Relaxed structures: Ibam SiSe2(100) on P212121 BaGeO3(001)

1 cell of SiSe2(100) on 2 of BaGeO3(001), with [001] along [010]; the film is strained by −2.6% and −4.7% in the plane and +4.2% along its normal. The learned potential PET-MAD placed the film on the substrate, for up to three pairs of terminations. DFT then relaxed up to 6 Å on each side of the interface, with the rest of the substrate held and the rest of the film rigid, and the same atoms of each slab alone.

The strained slab of Ibam SiSe2(100) alone (24 Se and 12 Si atoms), relaxed in r2SCAN+rVV10:
36
Lattice="0 5.7 0 -9.1875 0 0 0 0 32" pbc="T T F"
Se -6.26 1.54 6.805
Se -8.709 4.39 6.788
Si -7.493 0.114 8.069
Si -7.493 2.966 8.071
Se -8.717 1.539 9.343
Se -6.286 4.391 9.361
Se -4.083 1.532 10.007
Se -1.702 4.392 10.004
Si -2.892 0.111 11.319
Si -2.891 2.959 11.305
Se -1.719 1.544 12.627
Se -4.058 4.376 12.631
Se -6.312 1.544 13.107
Se -8.661 4.378 13.112
Si -7.484 0.111 14.423
Si -7.485 2.96 14.441
Se -8.652 1.526 15.76
Se -6.313 4.394 15.756
Se -4.067 1.528 16.241
Se -1.718 4.394 16.236
Si -2.891 0.11 17.57
Si -2.89 2.961 17.552
Se -1.719 1.544 18.885
Se -4.058 4.376 18.89
Se -6.312 1.544 19.365
Se -8.661 4.378 19.37
Si -7.487 0.113 20.674
Si -7.484 2.96 20.689
Se -8.675 1.533 21.989
Se -6.293 4.393 21.986
Se -1.691 4.389 22.642
Se -4.127 1.539 22.659
Si -2.9 0.113 23.931
Si -2.901 2.965 23.93
Se -1.664 1.54 25.194
Se -4.118 4.39 25.212
